Relaxed structures from a DFT study of interstitial Cr at the perfect screw dislocation in Si (Fd-3m)

They can include metastable forms and reference structures, such as a clean host or a free molecule. Learned potentials proposed many of the starting structures, and made any amorphous part.

The defect in the dipole's cell (CrSi576, charge +2, net moment 4.5 μB), relaxed in r2SCAN:
577
Lattice="20.3435 -18.8596 1.9249 19.8426 18.8596 -1.9245 0 0 15.3992" pbc="T T T"
Si 28.892 9.815 -0.957
Si 13.284 8.964 -0.691
Si 26.658 9.072 -0.737
Si 13.277 6.609 -0.626
Si 15.503 9.771 -0.553
Si 24.412 13.01 -0.577
Si 17.761 5.877 -0.462
Si 24.437 5.929 -0.535
Si 19.978 6.684 -0.451
Si 19.972 9.041 -0.495
Si 22.193 9.846 -0.537
Si 15.504 12.129 -0.52
Si 22.189 12.205 -0.485
Si 17.722 12.932 -0.446
Si 17.787 3.522 -0.32
Si 17.702 15.288 -0.312
Si 19.912 16.105 -0.293
Si 13.567 -0.452 0.048
Si 15.732 0.363 -0.029
Si 39.063 0.386 0.009
Si 19.852 18.457 -0.043
Si 5.596 0.442 0.08
Si 24.647 -3.506 0.401
Si 13.501 -2.812 0.36
Si 28.816 0.521 0.409
Si 5.487 2.786 0.359
Si 34.535 3.477 0.392
Si 26.872 -2.704 0.546
Si 32.314 2.665 0.52
Si 11.316 -3.702 0.644
Si 7.718 3.509 0.609
Si 11.306 -6.021 0.719
Si 7.71 5.884 0.704
Si 29.146 -6.672 0.841
Si 30.018 6.672 0.848
Si 30.022 9.031 0.921
Si 9.054 -6.685 1.043
Si 9.926 9.015 0.97
Si 9.925 6.651 1.051
Si 31.361 -5.905 1.184
Si 27.768 5.998 1.166
Si 12.161 9.759 1.191
Si 25.546 9.85 1.235
Si 31.357 -3.529 1.28
Si 12.201 2.677 1.349
Si 27.735 3.675 1.255
Si 14.407 5.844 1.344
Si 25.545 12.215 1.298
Si 6.763 -2.663 1.377
Si 16.629 6.644 1.439
Si 23.322 6.709 1.402
Si 16.625 9.002 1.388
Si 23.318 9.067 1.37
Si 18.845 9.806 1.43
Si 14.381 12.911 1.393
Si 4.545 -3.486 1.499
Si 33.587 -2.802 1.53
Si 25.552 2.791 1.53
Si 14.421 3.486 1.493
Si 21.102 5.905 1.479
Si 18.838 12.162 1.474
Si 21.056 12.968 1.462
Si 10.283 -0.549 1.603
Si 18.911 2.736 1.637
Si 21.122 3.547 1.615
Si 21.029 15.323 1.605
Si 33.486 -0.458 1.822
Si 25.498 0.437 1.844
Si 23.336 -0.386 1.919
Si 2.198 0.417 1.906
Si 12.403 0.354 1.883
Si 18.986 0.385 1.903
Si 35.708 0.361 1.913
Si 16.779 -0.431 1.953
Si 6.675 -0.338 2.027
Si 19.16 -16.121 2.183
Si 21.371 -15.306 2.203
Si 21.277 -3.541 2.21
Si 16.829 -2.785 2.187
Si 21.35 -12.95 2.335
Si 19.089 -6.699 2.34
Si 14.617 -3.588 2.291
Si 23.488 -2.727 2.259
Si 35.661 2.704 2.269
Si 4.362 3.575 2.285
Si 16.887 -12.218 2.376
Si 23.568 -12.148 2.41
Si 16.877 -9.859 2.427
Si 23.567 -9.789 2.442
Si 19.099 -9.057 2.384
Si 14.631 -5.944 2.422
Si 21.307 -5.896 2.352
Si 14.664 -13.02 2.468
Si 25.792 -6.629 2.516
Si 10.153 -2.773 2.511
Si 12.415 -9.09 2.624
Si 25.787 -8.985 2.58
Si 12.416 -6.741 2.631
Si 28.044 -3.499 2.59
Si 31.158 3.491 2.563
Si 28.029 -5.867 2.706
Si 8.812 2.868 2.656
Si 31.155 5.855 2.699
Si 8.709 0.562 2.932
Si 28.788 0.579 2.911
Si 28.894 9.831 2.9
Si 7.934 -5.866 3.034
Si 11.058 5.848 3.043
Si 32.51 -6.75 3.107
Si 28.909 2.888 3.098
Si 26.663 9.075 3.139
Si 7.945 -3.497 3.154
Si 30.251 -2.776 3.225
Si 11.059 3.482 3.184
Si 13.282 6.633 3.23
Si 26.66 6.717 3.15
Si 13.277 8.996 3.165
Si 24.437 5.936 3.324
Si 15.503 9.779 3.298
Si 22.191 9.839 3.309
Si 15.498 12.137 3.33
Si 24.409 12.999 3.261
Si 34.714 -3.592 3.449
Si 17.755 5.869 3.385
Si 19.974 6.677 3.394
Si 19.97 9.034 3.352
Si 22.187 12.197 3.361
Si 17.716 12.94 3.406
Si 3.394 -2.718 3.481
Si 15.561 2.698 3.473
Si 17.777 3.512 3.525
Si 24.447 3.581 3.455
Si 17.694 15.296 3.542
Si 36.926 -2.786 3.552
Si 22.239 2.768 3.561
Si 19.904 16.108 3.563
Si 26.75 -0.348 3.729
Si 3.241 -0.377 3.822
Si 36.879 -0.433 3.788
Si 15.605 0.355 3.83
Si 22.284 0.418 3.829
Si 39.084 0.385 3.836
Si 19.832 18.458 3.833
Si 13.379 -0.459 3.93
Si 20.097 -0.403 3.856
Si 5.406 0.437 3.898
Si 32.507 0.36 3.862
Si 22.496 -16.093 4.102
Si 18.035 -15.344 4.14
Si 17.95 -3.569 4.127
Si 20.16 -2.755 4.105
Si 30.399 -0.562 4.15
Si 24.634 -3.491 4.244
Si 13.488 -2.803 4.21
Si 5.473 2.795 4.211
Si 18.01 -12.987 4.28
Si 24.689 -12.931 4.337
Si 20.23 -12.18 4.27
Si 20.222 -9.822 4.311
Si 15.755 -6.725 4.334
Si 22.438 -6.659 4.301
Si 17.973 -5.925 4.259
Si 34.524 3.49 4.253
Si 13.544 -12.239 4.438
Si 15.759 -9.083 4.367
Si 22.444 -9.018 4.353
Si 24.66 -5.853 4.397
Si 26.853 -2.673 4.365
Si 32.304 2.683 4.393
Si 26.911 -12.15 4.508
Si 13.54 -9.886 4.503
Si 26.911 -9.796 4.52
Si 11.256 -3.525 4.458
Si 7.657 3.685 4.496
Si 11.266 -5.9 4.555
Si 7.67 6.003 4.57
Si 29.149 -6.689 4.694
Si 30.021 6.659 4.689
Si 29.14 -9.047 4.767
Si 9.93 9.023 4.822
Si 30.021 9.021 4.765
Si 9.05 -6.666 4.901
Si 9.921 6.665 4.896
Si 31.401 -6.026 5.018
Si 27.801 5.905 5.033
Si 31.415 -3.707 5.092
Si 27.799 3.537 5.129
Si 12.159 9.773 5.068
Si 25.531 9.872 5.084
Si 6.772 -2.696 5.197
Si 12.212 2.648 5.227
Si 14.407 5.831 5.192
Si 16.626 9 5.236
Si 23.312 9.07 5.221
Si 25.531 12.227 5.151
Si 4.551 -3.503 5.337
Si 14.43 3.468 5.347
Si 21.095 5.909 5.329
Si 16.629 6.639 5.289
Si 23.312 6.713 5.253
Si 18.848 9.804 5.278
Si 18.843 12.163 5.32
Si 14.382 12.911 5.253
Si 21.063 12.972 5.309
Si 33.598 -2.814 5.379
Si 25.574 2.792 5.378
Si 21.04 15.329 5.45
Si 8.69 0.532 5.452
Si 18.904 2.737 5.483
Si 21.113 3.553 5.462
Si 33.668 -0.456 5.696
Si 6.571 -0.372 5.732
Si 18.968 0.385 5.732
Si 25.66 0.447 5.659
Si 16.778 -0.434 5.758
Si 23.445 -0.375 5.759
Si 2.196 0.414 5.806
Si 35.832 0.36 5.771
Si 12.299 0.323 5.877
Si 19.168 -16.125 6.028
Si 21.379 -15.314 6.049
Si 16.823 -2.785 6.028
Si 14.613 -3.593 6.136
Si 21.286 -3.531 6.063
Si 23.5 -2.718 6.114
Si 35.679 2.701 6.109
Si 4.358 3.574 6.141
Si 21.355 -12.958 6.184
Si 16.886 -12.211 6.228
Si 19.101 -9.051 6.236
Si 19.093 -6.694 6.194
Si 21.312 -5.888 6.203
Si 14.665 -13.013 6.327
Si 23.574 -12.155 6.26
Si 16.879 -9.853 6.279
Si 23.566 -9.799 6.291
Si 14.631 -5.948 6.263
Si 12.409 -9.087 6.446
Si 25.793 -9.018 6.423
Si 12.407 -6.73 6.433
Si 25.786 -6.656 6.358
Si 28.008 -3.507 6.405
Si 8.82 2.754 6.362
Si 31.13 3.487 6.432
Si 28.01 -5.873 6.546
Si 10.163 -2.882 6.504
Si 30.377 -0.592 6.65
Si 31.139 5.856 6.553
Si 28.891 9.818 6.744
Si 10.265 -0.577 6.781
Si 7.918 -5.861 6.893
Si 30.255 -2.895 6.932
Si 11.041 5.844 6.885
Si 32.505 -6.732 7.004
Si 7.915 -3.496 7.033
Si 11.027 3.477 7.006
Si 26.65 6.734 6.959
Si 13.284 8.964 7.009
Si 26.656 9.081 6.966
Si 28.916 2.776 7.059
Si 13.277 6.608 7.074
Si 15.503 9.771 7.147
Si 24.413 13.008 7.123
Si 17.762 5.877 7.238
Si 24.436 5.935 7.166
Si 19.98 6.683 7.249
Si 19.973 9.041 7.205
Si 22.194 9.846 7.162
Si 15.504 12.129 7.18
Si 22.189 12.205 7.214
Si 34.709 -3.594 7.305
Si 3.415 -2.72 7.322
Si 15.579 2.706 7.332
Si 24.443 3.58 7.293
Si 17.722 12.932 7.254
Si 36.918 -2.785 7.413
Si 22.234 2.769 7.402
Si 17.788 3.522 7.38
Si 17.702 15.288 7.387
Si 19.912 16.104 7.407
Si 32.398 0.32 7.567
Si 22.284 0.416 7.639
Si 13.569 -0.452 7.749
Si 3.372 -0.377 7.68
Si 20.079 -0.403 7.688
Si 26.649 -0.38 7.691
Si 36.872 -0.435 7.687
Si 15.734 0.364 7.673
Si 39.061 0.385 7.711
Si 19.852 18.456 7.657
Si 5.596 0.441 7.779
Si 28.764 0.542 7.893
Si 22.49 -16.092 7.964
Si 18.044 -15.339 7.985
Si 17.941 -3.564 7.974
Si 20.152 -2.754 7.951
Si 18.016 -12.984 8.127
Si 20.234 -12.18 8.115
Si 22.437 -6.664 8.15
Si 17.965 -5.921 8.109
Si 24.639 -3.509 8.093
Si 13.502 -2.811 8.061
Si 5.486 2.786 8.059
Si 34.529 3.47 8.089
Si 24.69 -12.93 8.196
Si 20.224 -9.823 8.159
Si 15.753 -9.081 8.218
Si 22.445 -9.021 8.201
Si 15.746 -6.723 8.185
Si 24.659 -5.867 8.243
Si 26.858 -2.701 8.233
Si 32.311 2.645 8.207
Si 13.529 -12.227 8.289
Si 11.317 -3.701 8.344
Si 7.717 3.509 8.309
Si 26.905 -12.131 8.406
Si 13.525 -9.863 8.35
Si 26.908 -9.781 8.397
Si 11.307 -6.02 8.419
Si 7.71 5.883 8.404
Si 29.145 -6.675 8.537
Si 30.019 6.674 8.544
Si 29.144 -9.039 8.618
Si 30.024 9.033 8.62
Si 9.054 -6.683 8.743
Si 9.926 9.014 8.67
Si 9.925 6.651 8.75
Si 31.36 -5.911 8.884
Si 27.751 3.691 8.937
Si 27.768 6.01 8.867
Si 12.161 9.758 8.892
Si 25.546 9.85 8.94
Si 31.354 -3.537 8.973
Si 12.201 2.678 9.049
Si 14.408 5.844 9.044
Si 25.545 12.216 9.001
Si 6.763 -2.663 9.077
Si 16.629 6.644 9.138
Si 23.321 6.712 9.102
Si 16.625 9.002 9.088
Si 23.317 9.07 9.071
Si 18.845 9.806 9.13
Si 14.381 12.91 9.093
Si 4.546 -3.487 9.199
Si 33.582 -2.807 9.232
Si 25.565 2.813 9.222
Si 14.421 3.485 9.193
Si 21.103 5.906 9.181
Si 18.839 12.162 9.174
Si 21.056 12.968 9.162
Si 10.284 -0.549 9.303
Si 18.913 2.737 9.338
Si 21.124 3.548 9.315
Si 21.03 15.323 9.304
Si 33.474 -0.463 9.515
Si 25.499 0.459 9.524
Si 23.341 -0.382 9.619
Si 2.198 0.416 9.606
Si 12.403 0.354 9.583
Si 18.988 0.386 9.608
Si 35.698 0.358 9.615
Si 16.78 -0.431 9.656
Si 6.676 -0.339 9.727
Si 19.159 -16.122 9.883
Si 21.37 -15.307 9.903
Si 21.277 -3.54 9.909
Si 16.83 -2.784 9.888
Si 21.349 -12.951 10.035
Si 19.088 -6.7 10.04
Si 14.618 -3.588 9.991
Si 23.488 -2.726 9.954
Si 35.658 2.702 9.965
Si 4.362 3.575 9.985
Si 16.884 -12.22 10.075
Si 23.567 -12.149 10.11
Si 16.876 -9.861 10.126
Si 23.565 -9.791 10.142
Si 19.098 -9.058 10.084
Si 14.632 -5.943 10.122
Si 21.307 -5.895 10.051
Si 14.661 -13.025 10.164
Si 25.788 -6.634 10.213
Si 10.153 -2.772 10.211
Si 31.162 3.479 10.249
Si 12.416 -9.089 10.323
Si 25.785 -8.988 10.279
Si 12.416 -6.74 10.331
Si 28.028 -3.506 10.276
Si 28.024 -5.874 10.402
Si 28.819 0.541 10.403
Si 8.812 2.868 10.355
Si 31.155 5.846 10.392
Si 8.709 0.562 10.631
Si 28.895 9.831 10.599
Si 7.935 -5.865 10.734
Si 11.058 5.849 10.742
Si 32.51 -6.751 10.808
Si 28.916 2.85 10.767
Si 26.666 9.073 10.845
Si 7.945 -3.496 10.854
Si 30.234 -2.797 10.915
Si 11.059 3.482 10.883
Si 13.282 6.633 10.93
Si 26.664 6.712 10.853
Si 13.278 8.995 10.865
Si 24.438 5.941 11.025
Si 15.503 9.779 10.998
Si 22.19 9.839 11.01
Si 15.498 12.136 11.03
Si 24.409 13 10.963
Si 34.714 -3.593 11.149
Si 24.449 3.588 11.146
Si 17.754 5.869 11.085
Si 19.974 6.677 11.095
Si 19.969 9.035 11.053
Si 22.187 12.197 11.061
Si 17.717 12.939 11.106
Si 3.395 -2.718 11.18
Si 15.561 2.698 11.173
Si 17.776 3.512 11.225
Si 17.695 15.296 11.241
Si 36.926 -2.787 11.252
Si 22.243 2.77 11.262
Si 19.906 16.108 11.262
Si 26.769 -0.378 11.374
Si 3.243 -0.378 11.521
Si 36.876 -0.433 11.487
Si 15.603 0.356 11.531
Si 22.297 0.419 11.531
Si 39.082 0.384 11.535
Si 19.833 18.458 11.531
Si 13.378 -0.459 11.63
Si 20.105 -0.403 11.56
Si 5.407 0.437 11.598
Si 32.498 0.36 11.567
Si 22.496 -16.093 11.802
Si 18.032 -15.346 11.84
Si 17.951 -3.569 11.827
Si 20.162 -2.755 11.806
Si 30.378 -0.565 11.762
Si 24.628 -3.498 11.94
Si 13.488 -2.803 11.909
Si 5.473 2.795 11.91
Si 18.009 -12.988 11.979
Si 24.689 -12.931 12.036
Si 20.229 -12.181 11.969
Si 20.221 -9.823 12.011
Si 15.755 -6.726 12.034
Si 22.437 -6.661 12
Si 17.973 -5.925 11.959
Si 34.526 3.488 11.952
Si 13.542 -12.243 12.135
Si 15.758 -9.084 12.067
Si 22.444 -9.02 12.053
Si 24.66 -5.859 12.096
Si 26.849 -2.689 12.065
Si 32.302 2.684 12.087
Si 26.911 -12.15 12.208
Si 13.539 -9.889 12.202
Si 26.911 -9.796 12.22
Si 11.256 -3.525 12.158
Si 7.657 3.685 12.195
Si 11.266 -5.9 12.255
Si 7.67 6.004 12.269
Si 29.148 -6.689 12.392
Si 30.03 6.654 12.384
Si 29.14 -9.047 12.466
Si 9.93 9.024 12.522
Si 30.021 9.018 12.463
Si 9.05 -6.666 12.601
Si 9.922 6.666 12.596
Si 31.399 -6.023 12.718
Si 27.817 5.89 12.732
Si 31.414 -3.702 12.788
Si 27.811 3.5 12.827
Si 12.158 9.775 12.767
Si 25.531 9.872 12.786
Si 6.772 -2.695 12.897
Si 12.211 2.648 12.926
Si 14.407 5.831 12.892
Si 16.626 9 12.936
Si 23.312 9.07 12.922
Si 25.531 12.227 12.852
Si 4.551 -3.502 13.037
Si 14.43 3.468 13.046
Si 21.094 5.909 13.029
Si 16.629 6.64 12.988
Si 23.312 6.712 12.954
Si 18.847 9.805 12.978
Si 18.843 12.163 13.02
Si 14.383 12.912 12.952
Si 21.062 12.972 13.009
Si 33.598 -2.814 13.079
Cr 28.458 0.71 13.131
Si 25.568 2.797 13.075
Si 21.04 15.329 13.149
Si 8.689 0.532 13.152
Si 18.904 2.737 13.182
Si 21.113 3.554 13.161
Si 33.662 -0.456 13.397
Si 6.571 -0.372 13.432
Si 18.968 0.385 13.431
Si 25.689 0.449 13.356
Si 16.778 -0.434 13.457
Si 23.461 -0.39 13.46
Si 2.196 0.415 13.505
Si 35.828 0.361 13.47
Si 12.298 0.323 13.577
Si 19.167 -16.125 13.727
Si 21.378 -15.314 13.748
Si 16.823 -2.785 13.727
Si 14.612 -3.594 13.835
Si 21.287 -3.532 13.764
Si 23.507 -2.729 13.818
Si 35.678 2.702 13.809
Si 4.359 3.574 13.841
Si 21.355 -12.957 13.883
Si 16.886 -12.212 13.927
Si 19.101 -9.051 13.936
Si 19.093 -6.694 13.894
Si 21.314 -5.889 13.904
Si 14.664 -13.014 14.025
Si 23.574 -12.155 13.959
Si 16.879 -9.854 13.978
Si 23.567 -9.798 13.991
Si 14.631 -5.949 13.962
Si 12.41 -9.089 14.145
Si 25.794 -9.017 14.123
Si 12.407 -6.731 14.132
Si 25.787 -6.655 14.059
Si 28.008 -3.507 14.108
Si 8.82 2.754 14.062
Si 31.144 3.494 14.13
Si 28.013 -5.874 14.246
Si 10.162 -2.883 14.204
Si 31.143 5.862 14.256
Si 30.382 -0.579 14.449
Si 10.264 -0.577 14.481
Si 7.918 -5.861 14.592
Si 30.254 -2.892 14.628
Si 11.041 5.844 14.585
Si 32.504 -6.729 14.704
Si 7.915 -3.496 14.733
Si 11.028 3.477 14.705
Si 26.655 6.72 14.656
Si 28.953 2.759 14.805
Si 34.711 -3.594 15.004
Si 3.414 -2.719 15.022
Si 15.578 2.706 15.031
Si 24.441 3.574 15
Si 36.92 -2.784 15.111
Si 22.232 2.767 15.1
Si 32.418 0.346 15.278
Si 22.292 0.414 15.337
Si 3.372 -0.375 15.379
Si 20.083 -0.405 15.382
Si 26.69 -0.377 15.42
Si 36.875 -0.434 15.384
Si 22.49 -16.091 15.663
Si 18.044 -15.339 15.685
Si 17.941 -3.564 15.673
Si 20.153 -2.755 15.652
Si 18.016 -12.984 15.827
Si 20.234 -12.179 15.815
Si 17.966 -5.921 15.808
Si 24.691 -12.929 15.896
Si 20.225 -9.822 15.859
Si 15.754 -9.081 15.918
Si 22.446 -9.02 15.901
Si 15.746 -6.723 15.885
Si 22.439 -6.662 15.851
Si 24.663 -5.865 15.945
Si 13.534 -12.226 15.99
Si 26.906 -12.13 16.106
Si 13.526 -9.862 16.05
Si 26.909 -9.779 16.097
Si 29.145 -9.036 16.318
